Relaxed structures from a DFT study of an O vacancy near the interface of amorphous Al2O3 on amorphous InGa3Zn2O8

They can include metastable forms and reference structures, such as a clean host or a free molecule. Learned potentials proposed many of the starting structures, and made any amorphous part.

A periodic cell (Al52Ga30In10O157Zn20), relaxed in r2SCAN:
269
Lattice="11 0 0 0 11 0 0 0 25.3497" pbc="T T T"
Ga 8.348 3.906 0.233
O 7.849 9.375 0.225
O 0.261 9.896 0.279
In 2.481 3.901 0.451
Zn 7.558 0.33 0.727
Zn 3.578 0.672 0.684
O 5.587 7.191 0.739
Ga 9.566 9.081 0.928
Ga 5.517 5.229 0.972
Ga 3.415 7.339 1.008
O 5.765 3.185 1.217
O 3.66 5.466 1.163
O 8.931 5.459 1.167
In 10.963 6.182 1.247
O 1.492 7.72 1.193
O 8.954 2.816 1.614
O 2.966 2.281 1.68
Zn 10.899 2.857 1.696
O 3.274 10.088 1.72
O 0.334 0.977 1.76
Zn 1.42 9.701 1.899
O 8.964 10.546 2.139
O 6.257 0.343 2.186
O 0.779 4.449 2.314
O 9.847 7.789 2.325
Ga 6.021 2.086 2.626
O 5.986 5.504 2.806
Zn 8.282 6.396 2.779
O 3.903 7.811 2.787
O 7.238 7.991 3.108
Ga 10.268 0.368 3.167
Zn 8.674 3.667 3.284
Ga 5.598 7.284 3.334
Ga 3.828 9.843 3.446
Ga 2.808 2.002 3.462
In 7.27 10.006 3.482
O 0.363 9.822 3.598
O 7.263 2.442 3.948
O 4.631 2.531 3.871
Zn 4.762 4.567 3.917
O 0.934 6.705 3.86
Ga 10.695 8.061 3.958
O 2.846 0.329 4.122
Ga 1.252 4.799 4.073
O 9.996 1.859 4.277
O 8.704 5.231 4.313
Zn 2.774 7.125 4.343
O 5.397 9.752 4.393
O 1.737 2.936 4.58
O 3.09 5.199 4.676
O 8.661 10.675 4.926
O 2.93 8.906 5.047
Zn 1.584 10.343 5.13
Ga 8.301 1.516 5.216
O 5.131 7.214 5.164
Ga 5.481 2.439 5.569
O 5.896 4.251 5.627
O 10.023 7.99 5.634
O 0.51 4.692 5.822
Zn 10.7 2.897 5.867
Ga 4.601 8.848 5.981
O 6.643 1.126 6.109
In 7.806 4.979 6.228
Zn 4.797 5.851 6.416
O 8.752 2.851 6.508
In 2.433 3.859 6.531
Zn 10.745 6.325 6.596
O 4.037 2.429 6.736
In 9.129 9.572 6.701
O 0.537 10.291 6.69
O 4.53 10.442 6.995
O 7.092 9.162 7.204
O 0.956 2.45 7.443
O 1.36 7.044 7.44
Ga 6.306 10.804 7.401
O 9.199 5.717 7.497
O 6.314 6.01 7.646
O 3.636 5.085 7.749
Zn 1.499 0.571 7.774
O 4.215 8.044 7.798
Ga 0.862 8.729 7.757
O 8.861 0.246 8.098
Ga 4.44 1.921 8.451
In 8.048 2.217 8.499
O 10.125 8.807 8.454
O 6.128 1.176 8.698
Zn 2.884 6.696 8.713
Ga 3.859 9.785 8.682
In 6.189 7.823 8.774
O 3.15 0.735 8.896
Ga 5.455 4.83 8.944
O 2.02 9.543 8.883
O 7.135 4.001 9.079
Ga 0.383 2.742 9.215
Zn 8.782 5.133 9.27
O 9.665 3.228 9.546
O 5.506 9.718 9.612
O 0.26 0.879 9.715
O 4.509 3.297 9.661
O 1.625 3.961 9.827
Ga 9.595 10.951 9.808
Ga 9.521 7.904 9.922
O 4.867 6.3 9.96
O 7.795 7.318 9.971
Zn 1.916 0.041 10.37
O 10.07 6.228 10.395
Zn 6.304 0.251 10.568
O 8.213 1.022 10.572
O 2.102 6.929 10.612
Ga 3.095 3.351 10.827
O 9.828 9.48 10.977
In 0.754 5.394 11.206
O 3.023 9.798 11.297
O 2.465 1.747 11.499
In 9.177 2.608 11.686
Zn 7.884 6.317 11.739
Ga 4.473 6.363 11.766
Ga 2.22 8.289 11.887
O 3.56 4.675 12.044
O 5.324 1.042 12.052
O 0.026 3.53 12.078
O 8.221 4.463 12.137
O 6.114 6.907 12.4
Zn 3.684 0.172 12.511
O 10.302 1.046 12.795
Ga 1.074 1.554 12.764
Ga 9.889 9.122 12.835
O 8.536 7.856 12.947
O 3.526 7.474 12.963
O 0.662 8.34 12.997
O 0.682 5.657 13.304
Ga 6.207 1.879 13.393
O 1.972 0.05 13.472
Ga 6.776 8.245 13.529
O 8.052 2.11 13.616
O 6.019 3.689 13.674
Zn 4.139 4.14 13.772
Al 7.853 4.112 13.833
O 6.599 10.045 13.755
Al 0.19 4.07 13.863
O 1.404 2.781 14.035
Al 0.742 7.076 14.287
O 9.748 10.031 14.428
Ga 9.469 0.944 14.568
O 9.56 4.015 14.588
O 7.538 5.644 14.767
Al 3.798 7.512 14.801
O 4.259 5.715 15.021
O 5.554 1.378 15.108
O 5.801 7.636 15.079
O 3.41 9.315 15.076
Al 2.039 10.48 15.112
O 2.147 6.832 15.269
O 10.371 7.29 15.343
Al 6.511 10.858 15.288
O 3.359 3.439 15.512
Al 5.942 5.787 15.642
Al 8.798 6.503 15.747
Al 1.547 2.519 15.807
O 0.899 4.311 15.85
Al 2.595 5.149 15.848
O 8.103 0.364 15.905
O 10.585 1.907 15.875
Al 9.994 9.008 15.931
O 2.353 0.949 16.031
O 0.726 9.665 16.037
O 8.314 8.244 16.081
Al 4.874 2.724 16.166
Al 9.831 3.554 16.369
O 5.911 4.142 16.5
O 5.78 9.838 16.5
Al 6.637 8.256 16.713
Al 4.118 9.38 16.715
O 9.064 5.181 16.929
O 8.173 2.861 16.959
O 4.135 7.672 17.022
O 6.76 6.439 17.17
Al 8.063 1.202 17.468
Al 7.37 4.375 17.567
O 2.68 5.315 17.6
O 4.416 1.963 17.655
O 2.984 10.209 17.659
O 1.663 2.576 17.753
Al 1.231 9.636 17.766
Al 2.792 1.039 17.899
Al 2.967 6.989 18.141
O 10.282 9.12 18.117
O 10.453 3.482 18.165
O 1.505 7.971 18.236
O 6.633 0.639 18.338
Al 1.298 4.345 18.314
O 6.946 8.598 18.449
O 9.464 0.816 18.479
Al 0.031 1.807 18.507
O 1.002 0.224 18.573
O 0.237 5.754 18.584
Al 9.589 5.065 18.889
Al 7.331 6.901 18.892
Al 10.848 7.458 18.938
O 9.068 6.85 19.062
Al 5.232 1.585 19.209
Al 9.541 10.251 19.349
Al 6.47 10.1 19.382
O 3.497 0.962 19.664
O 4.829 9.368 19.678
O 3.57 6.796 19.776
O 6.051 2.946 20.146
O 1.964 4.25 20.059
O 6.083 6.432 20.066
O 0.558 1.909 20.232
O 8.046 10.09 20.242
Al 1.07 0.165 20.471
O 5.804 0.492 20.627
Al 6.12 4.716 20.586
O 9.825 4.713 20.638
Al 4.997 7.838 20.648
O 2.195 9.76 20.594
O 0.25 7.527 20.666
Al 3.87 10.499 20.673
Al 2.992 5.512 20.814
O 10.528 10.334 20.774
Al 1.371 3.044 21.24
O 4.414 4.62 21.411
Al 6.646 1.838 21.5
Al 0.087 5.853 21.508
Al 1.8 8.169 21.535
O 6.344 8.553 21.637
O 1.848 6.26 21.913
O 3.666 8.188 21.889
Al 7.684 9.571 21.903
O 8.323 2.352 21.986
O 7.234 4.883 22.038
Al 8.934 4.226 22.132
O 1.084 0.419 22.271
O 2.744 2.466 22.265
O 0.448 3.987 22.378
O 3.994 10.943 22.485
Al 10.703 10.189 22.592
Al 4.181 3.405 22.694
O 9.82 6.049 22.737
O 9.175 9.065 22.727
O 7.171 0.102 22.862
O 5.683 2.482 22.854
Al 2.554 0.831 23.05
O 0.895 8.841 23.038
O 5.062 6.381 23.443
Al 8.51 1.359 23.472
Al 6.641 5.771 23.466
Al 4.274 7.905 23.493
Al 5.445 10.806 23.542
Al 9.302 7.479 23.553
O 10.015 0.482 23.879
O 9.297 3.793 23.944
Al 0.066 3.969 24.067
O 7.638 7.114 24.065
O 5.437 9.143 24.157
O 4.076 3.493 24.449
O 2.941 8.012 24.641
O 2.136 0.556 24.703
Al 5.74 2.604 24.784
O 6.673 4.58 24.843
Al 1.113 8.389 24.784
O 5.15 0.874 24.908
O 7.567 1.919 24.875
O 0.948 5.17 24.991
O 10.328 7.698 24.986
O 0.533 2.599 25.085
Al 6.632 8.201 25.086
Al 0.427 0.753 25.237

A periodic cell (Al52Ga30In10O157Zn20, charge +1, net moment 1 μB), relaxed in r2SCAN:
269
Lattice="11 0 0 0 11 0 0 0 25.3497" pbc="T T T"
Ga 8.365 3.945 0.244
O 7.876 9.411 0.188
O 0.269 9.896 0.27
In 2.461 3.899 0.512
O 5.525 7.187 0.558
Zn 3.585 0.667 0.707
Zn 7.63 0.387 0.771
Ga 9.577 9.096 0.929
Ga 5.505 5.226 0.991
Ga 3.435 7.351 1.014
O 5.769 3.192 1.219
O 3.656 5.472 1.161
O 8.96 5.48 1.157
O 1.519 7.734 1.185
In 10.999 6.19 1.28
O 8.939 2.814 1.59
O 2.974 2.261 1.69
Zn 10.881 2.836 1.723
O 3.29 10.053 1.695
O 0.332 0.962 1.773
Zn 1.422 9.729 1.913
O 8.974 10.564 2.121
O 6.257 0.356 2.165
O 0.82 4.418 2.284
O 9.85 7.807 2.31
Ga 6.009 2.092 2.635
O 5.987 5.544 2.792
Zn 8.282 6.42 2.761
O 3.936 7.798 2.786
O 7.212 8.025 2.975
Ga 10.257 0.362 3.206
Zn 8.688 3.669 3.285
Ga 5.618 7.308 3.408
Ga 3.836 9.825 3.433
Ga 2.812 1.994 3.479
In 7.268 10.022 3.472
O 0.364 9.818 3.602
O 0.905 6.687 3.787
O 4.625 2.542 3.872
O 7.265 2.468 3.926
Zn 4.765 4.586 3.916
Ga 10.685 8.06 3.958
O 2.848 0.305 4.1
Ga 1.256 4.782 4.065
O 9.985 1.911 4.245
O 8.702 5.261 4.283
Zn 2.741 7.121 4.302
O 5.405 9.714 4.378
O 1.737 2.935 4.583
O 3.082 5.218 4.656
O 8.696 10.706 4.876
O 2.938 8.88 5.027
Zn 1.598 10.323 5.137
Ga 8.29 1.543 5.201
O 5.196 7.208 5.212
Ga 5.462 2.454 5.578
O 5.885 4.265 5.614
O 10.006 7.995 5.631
O 0.495 4.706 5.803
Zn 10.682 2.908 5.866
Ga 4.597 8.836 5.989
O 6.626 1.119 6.062
In 7.802 5.01 6.197
Zn 4.792 5.835 6.438
O 8.721 2.889 6.488
In 2.411 3.87 6.546
Zn 10.726 6.326 6.588
O 4.018 2.435 6.738
In 9.117 9.593 6.679
O 0.533 10.293 6.688
O 4.514 10.444 6.982
O 7.077 9.164 7.184
O 0.93 2.45 7.425
Ga 6.298 10.813 7.369
O 9.167 5.767 7.499
O 1.302 7.063 7.466
Zn 1.521 0.591 7.727
O 6.314 5.987 7.674
O 3.611 5.095 7.759
O 4.2 8.041 7.787
Ga 0.829 8.753 7.786
O 8.828 0.271 8.051
Ga 4.426 1.927 8.452
In 8.019 2.229 8.47
O 10.094 8.913 8.524
O 6.112 1.173 8.678
Zn 2.862 6.714 8.678
Ga 3.846 9.789 8.67
In 6.18 7.829 8.761
O 3.127 0.748 8.902
O 2.016 9.538 8.897
Ga 5.463 4.83 8.979
Ga 0.356 2.725 9.196
O 7.128 3.994 9.183
Zn 8.775 5.112 9.244
O 9.64 3.224 9.518
O 5.469 9.701 9.622
O 0.221 0.878 9.731
O 4.501 3.298 9.67
Ga 9.582 10.892 9.748
O 1.604 3.959 9.791
Ga 9.479 7.92 9.943
O 4.862 6.314 9.971
O 7.741 7.391 10.046
Zn 1.871 0.052 10.349
O 9.998 6.231 10.421
Zn 6.304 0.223 10.537
O 8.203 0.972 10.558
O 2.046 6.962 10.571
Ga 3.067 3.367 10.801
O 9.78 9.47 11.04
In 0.739 5.417 11.127
O 2.959 9.834 11.318
O 2.457 1.784 11.546
In 9.129 2.563 11.617
Zn 7.884 6.292 11.726
Ga 4.475 6.355 11.76
Ga 2.163 8.309 11.839
O 10.988 3.517 11.961
O 3.506 4.698 12.03
O 5.337 0.99 12.052
O 8.271 4.454 12.196
Zn 3.661 0.202 12.481
O 6.112 6.816 12.49
Ga 1.074 1.581 12.8
O 10.293 1.103 12.868
O 3.499 7.503 12.902
Ga 9.845 9.097 12.875
O 0.642 8.351 13.019
O 8.533 7.772 13.08
O 0.629 5.652 13.287
Ga 6.192 1.813 13.405
O 1.977 0.101 13.517
Ga 6.758 8.227 13.549
O 5.983 3.638 13.627
O 8.035 2.112 13.668
Al 0.042 4.061 13.651
Zn 4.104 4.087 13.719
Al 7.829 4.018 13.832
O 6.626 10.018 13.808
O 1.255 2.866 14.091
Al 0.711 7.071 14.271
O 9.721 10.023 14.478
Ga 9.476 0.951 14.602
O 9.584 4.05 14.647
Al 3.737 7.522 14.688
O 4.15 5.712 14.935
O 7.525 5.429 14.983
O 5.526 1.31 15.125
O 5.748 7.597 15.075
O 3.401 9.289 15.105
Al 2.04 10.484 15.129
O 2.11 6.847 15.277
O 10.373 7.299 15.374
Al 6.536 10.81 15.35
O 3.28 3.425 15.481
Al 5.778 5.819 15.584
Al 1.516 2.52 15.838
Al 8.81 6.545 15.753
O 8.107 0.433 15.934
Al 2.575 5.158 15.853
O 10.591 1.918 15.97
Al 9.983 9.011 15.977
O 2.35 0.955 16.055
Al 4.784 2.659 16.116
O 0.73 9.675 16.067
O 0.896 4.307 16.172
O 8.28 8.207 16.164
Al 9.978 3.62 16.403
O 5.778 4.09 16.367
O 5.838 9.767 16.569
Al 4.157 9.363 16.715
Al 7.384 4.577 16.891
Al 6.601 8.095 16.88
O 8.181 3.006 16.997
O 9.095 5.269 17.048
O 6.677 6.27 17.123
O 4.255 7.692 17.16
Al 8.077 1.315 17.462
O 2.766 5.337 17.605
O 4.391 1.992 17.662
O 3.041 10.221 17.674
O 1.673 2.545 17.814
Al 1.289 9.653 17.768
Al 2.806 1.045 17.922
O 10.274 9.111 18.139
O 10.46 3.524 18.227
Al 1.318 4.37 18.202
Al 3.016 6.995 18.167
O 6.637 0.728 18.299
O 1.566 8.007 18.271
O 9.47 0.883 18.474
Al 0.056 1.832 18.521
O 1 0.206 18.599
O 0.299 5.838 18.55
O 6.978 8.611 18.55
Al 9.735 5.135 18.883
Al 10.907 7.52 18.976
Al 5.247 1.668 19.194
O 9.06 6.83 19.248
Al 6.493 10.212 19.346
Al 9.584 10.324 19.331
O 3.526 0.975 19.681
Al 7.481 7.391 19.729
O 3.58 6.779 19.823
O 4.931 9.391 19.829
O 1.889 4.282 20.045
O 6.098 6.271 19.987
O 6.151 3.084 20.076
O 8.074 10.186 20.219
O 0.543 1.892 20.256
Al 1.076 0.156 20.487
O 5.865 0.608 20.593
O 9.762 4.684 20.598
Al 4.974 7.752 20.624
O 2.214 9.752 20.598
O 0.297 7.525 20.691
Al 3.858 10.511 20.694
Al 5.976 4.724 20.799
Al 2.933 5.493 20.824
O 10.539 10.316 20.779
Al 1.333 3.058 21.235
O 6.816 8.216 21.274
O 4.306 4.553 21.439
Al 6.68 1.934 21.466
Al 0.104 5.855 21.534
Al 1.836 8.181 21.572
O 3.746 8.224 21.896
Al 7.78 9.584 21.872
O 8.345 2.358 21.995
O 1.867 6.276 21.962
O 7.245 4.876 22.071
Al 8.961 4.232 22.154
O 1.101 0.397 22.275
O 2.681 2.473 22.294
O 0.395 4.023 22.361
O 4.013 10.982 22.472
Al 10.734 10.189 22.615
O 9.783 6.068 22.683
O 9.225 9.059 22.722
O 7.18 0.048 22.826
O 5.673 2.515 22.815
Al 4.122 3.37 22.751
O 0.932 8.845 23.047
Al 2.55 0.828 23.071
O 5.13 6.38 23.197
Al 8.508 1.327 23.464
Al 6.683 5.778 23.506
Al 4.301 7.856 23.51
Al 5.461 10.836 23.533
Al 9.329 7.479 23.568
O 10.02 0.475 23.864
O 9.304 3.831 23.954
O 5.54 9.115 23.971
Al 0.075 3.963 24.086
O 7.666 7.13 24.072
O 4.072 3.485 24.483
O 2.969 8 24.625
O 2.142 0.543 24.716
O 7.553 1.905 24.838
Al 5.746 2.608 24.803
Al 1.135 8.389 24.798
O 5.135 0.882 24.887
O 6.673 4.592 24.855
O 0.959 5.172 24.985
O 10.362 7.689 24.978
O 0.53 2.585 25.081
Al 6.667 8.239 25.071
Al 0.435 0.749 25.261

A periodic cell (Al52Ga30In10O157Zn20, charge +2), relaxed in r2SCAN:
269
Lattice="11 0 0 0 11 0 0 0 25.3497" pbc="T T T"
Ga 8.35 3.912 0.244
O 7.848 9.402 0.224
O 0.252 9.888 0.28
In 2.46 3.901 0.503
Zn 3.577 0.671 0.697
O 5.538 7.184 0.671
Zn 7.589 0.365 0.758
Ga 9.56 9.088 0.931
Ga 5.5 5.222 1.004
Ga 3.422 7.34 1.015
O 5.756 3.187 1.235
O 3.648 5.463 1.195
O 8.941 5.451 1.183
O 1.496 7.72 1.199
In 10.969 6.182 1.257
O 8.941 2.802 1.612
O 2.96 2.267 1.696
Zn 10.883 2.848 1.7
O 3.276 10.078 1.718
O 0.331 0.973 1.761
Zn 1.419 9.703 1.901
O 8.961 10.556 2.142
O 6.247 0.351 2.183
O 0.792 4.434 2.304
O 9.838 7.796 2.321
Ga 6.003 2.087 2.642
O 5.983 5.523 2.818
Zn 8.274 6.418 2.767
O 3.91 7.809 2.798
O 7.215 8.009 3.053
Ga 10.266 0.369 3.172
Zn 8.656 3.688 3.268
Ga 5.597 7.294 3.38
Ga 3.828 9.841 3.446
Ga 2.799 1.995 3.478
In 7.258 10.015 3.476
O 0.355 9.822 3.597
O 0.904 6.696 3.848
O 4.617 2.542 3.882
O 7.253 2.465 3.947
Zn 4.743 4.578 3.914
Ga 10.68 8.066 3.957
O 2.845 0.321 4.131
Ga 1.243 4.794 4.073
O 9.992 1.865 4.271
O 8.706 5.254 4.298
Zn 2.745 7.126 4.317
O 5.392 9.748 4.401
O 1.727 2.937 4.592
O 3.076 5.211 4.681
O 8.643 10.692 4.919
O 2.92 8.891 5.047
Zn 1.576 10.327 5.122
Ga 8.295 1.537 5.203
O 5.163 7.22 5.199
Ga 5.469 2.461 5.573
O 5.886 4.27 5.627
O 10.021 8.014 5.642
Zn 10.703 2.894 5.849
O 0.5 4.699 5.825
Ga 4.583 8.846 5.983
O 6.639 1.155 6.113
In 7.802 5.002 6.197
Zn 4.795 5.846 6.428
O 8.741 2.886 6.489
In 2.423 3.873 6.536
Zn 10.727 6.33 6.573
O 4.028 2.441 6.745
In 9.111 9.593 6.686
O 0.539 10.31 6.693
O 4.511 10.445 6.999
O 7.083 9.174 7.217
O 0.948 2.445 7.431
Ga 6.29 10.816 7.369
O 9.16 5.785 7.487
O 1.298 7.066 7.471
Zn 1.554 0.593 7.712
O 6.313 6 7.67
O 3.622 5.097 7.76
O 4.201 8.045 7.798
Ga 0.836 8.761 7.768
O 8.85 0.274 8.061
Ga 4.437 1.927 8.455
In 8.022 2.218 8.451
O 10.102 8.916 8.512
O 6.116 1.165 8.695
Zn 2.865 6.719 8.664
Ga 3.851 9.785 8.685
In 6.178 7.831 8.765
O 3.134 0.755 8.904
O 2.016 9.544 8.893
Ga 5.46 4.832 8.96
O 7.131 3.987 9.136
Ga 0.365 2.718 9.196
Zn 8.786 5.098 9.22
O 9.645 3.216 9.504
O 5.468 9.696 9.643
O 0.226 0.883 9.749
O 4.511 3.301 9.67
O 1.617 3.952 9.785
Ga 9.593 10.901 9.753
Ga 9.485 7.92 9.919
O 4.892 6.308 9.98
O 7.747 7.41 10.046
Zn 1.879 0.052 10.345
O 10.01 6.23 10.38
Zn 6.309 0.221 10.541
O 8.21 0.973 10.559
O 2.072 6.954 10.562
Ga 3.08 3.364 10.805
O 9.787 9.47 11.022
In 0.744 5.416 11.096
O 2.982 9.834 11.303
O 2.465 1.778 11.536
In 9.136 2.566 11.612
Zn 7.884 6.3 11.7
Ga 4.49 6.354 11.762
Ga 2.194 8.306 11.824
O 10.993 3.513 11.935
O 5.337 1.017 12.039
O 3.528 4.695 12.03
O 8.275 4.473 12.176
Zn 3.672 0.204 12.476
O 6.123 6.821 12.5
O 10.302 1.099 12.847
Ga 1.086 1.566 12.794
O 3.511 7.495 12.911
Ga 9.867 9.097 12.855
O 0.66 8.346 12.978
O 8.563 7.764 13.062
O 0.641 5.645 13.238
Ga 6.19 1.881 13.364
O 1.985 0.086 13.506
Ga 6.792 8.227 13.527
O 8.04 2.133 13.627
O 6.006 3.694 13.632
Al 0.068 4.054 13.624
Zn 4.129 4.138 13.734
Al 7.846 4.044 13.818
O 6.628 10.014 13.769
O 1.291 2.868 14.062
Al 0.731 7.06 14.218
O 9.754 10.015 14.457
Ga 9.491 0.941 14.583
O 9.6 4.065 14.609
Al 3.704 7.515 14.711
O 4.193 5.746 14.966
O 5.537 1.377 15.085
O 7.522 5.417 15.06
O 5.881 7.592 15.13
O 3.41 9.281 15.086
Al 2.059 10.486 15.129
O 2.101 6.814 15.247
O 10.422 7.295 15.342
Al 6.522 10.874 15.276
O 3.31 3.448 15.47
Al 5.778 5.855 15.708
Al 8.891 6.515 15.727
Al 1.544 2.511 15.817
O 8.105 0.422 15.891
O 10.617 1.899 15.909
Al 2.574 5.152 15.857
O 2.393 0.961 16.032
Al 10.04 9.008 15.959
Al 4.802 2.692 16.134
O 0.909 4.284 16.144
O 8.353 8.191 16.131
O 0.754 9.677 16.067
Al 10.032 3.592 16.37
O 5.785 4.144 16.448
O 5.809 9.834 16.481
Al 6.666 8.258 16.71
Al 4.152 9.356 16.71
Al 7.466 4.513 16.824
O 8.207 2.943 16.946
O 9.166 5.207 16.981
O 4.229 7.653 17.065
O 6.804 6.29 17.288
Al 8.081 1.261 17.455
O 2.794 5.322 17.598
O 4.415 1.985 17.657
O 3.03 10.208 17.652
O 1.687 2.528 17.797
Al 1.288 9.636 17.786
Al 2.822 1.034 17.923
O 10.289 9.083 18.125
O 10.464 3.469 18.209
Al 1.385 4.33 18.236
Al 3.038 6.984 18.173
O 6.645 0.686 18.301
O 1.572 7.975 18.251
O 6.937 8.617 18.436
O 9.474 0.824 18.459
Al 0.059 1.793 18.53
O 1.011 0.2 18.596
O 0.351 5.779 18.573
Al 9.789 5.058 18.869
Al 7.347 6.998 18.948
Al 10.905 7.471 18.938
O 9.056 6.734 19.051
Al 5.264 1.647 19.2
Al 9.551 10.26 19.344
Al 6.473 10.165 19.378
O 3.536 0.966 19.668
O 4.865 9.387 19.72
O 3.638 6.769 19.809
O 1.957 4.243 20.042
O 6.152 6.284 20.018
O 6.148 3.071 20.096
O 8.047 10.083 20.22
O 0.549 1.891 20.256
Al 1.052 0.15 20.496
O 5.868 0.583 20.596
O 9.746 4.689 20.6
O 2.184 9.748 20.578
O 0.231 7.525 20.664
Al 5.01 7.824 20.674
Al 3.842 10.49 20.677
Al 5.987 4.719 20.82
Al 2.953 5.508 20.823
O 10.513 10.321 20.78
Al 1.349 3.052 21.241
Al 6.672 1.903 21.494
O 4.321 4.582 21.472
Al 0.067 5.861 21.526
Al 1.794 8.18 21.56
O 6.434 8.442 21.566
O 1.829 6.279 21.91
O 3.674 8.217 21.892
Al 7.692 9.553 21.893
O 8.335 2.366 22.007
O 7.22 4.878 22.113
Al 8.934 4.243 22.168
O 1.081 0.383 22.284
O 2.686 2.46 22.301
O 0.402 4.025 22.351
O 4.003 10.964 22.462
Al 10.689 10.178 22.613
O 9.765 6.058 22.699
O 9.174 9.056 22.727
O 7.167 0.082 22.847
O 5.665 2.516 22.829
Al 4.119 3.374 22.76
O 0.887 8.828 23.042
Al 2.542 0.809 23.066
O 5.067 6.378 23.334
Al 8.495 1.33 23.474
Al 6.642 5.789 23.533
Al 4.271 7.893 23.501
Al 5.445 10.82 23.541
Al 9.289 7.478 23.568
O 10.006 0.471 23.879
O 9.304 3.825 23.964
Al 0.073 3.961 24.073
O 7.636 7.129 24.108
O 5.45 9.142 24.111
O 4.063 3.485 24.494
O 2.936 7.996 24.637
O 2.135 0.53 24.715
Al 5.737 2.613 24.807
Al 1.111 8.379 24.795
O 5.132 0.889 24.893
O 7.555 1.922 24.863
O 6.661 4.585 24.876
O 0.952 5.168 24.986
O 10.331 7.684 24.985
O 0.534 2.586 25.076
Al 6.626 8.233 25.105
Al 0.426 0.744 25.247
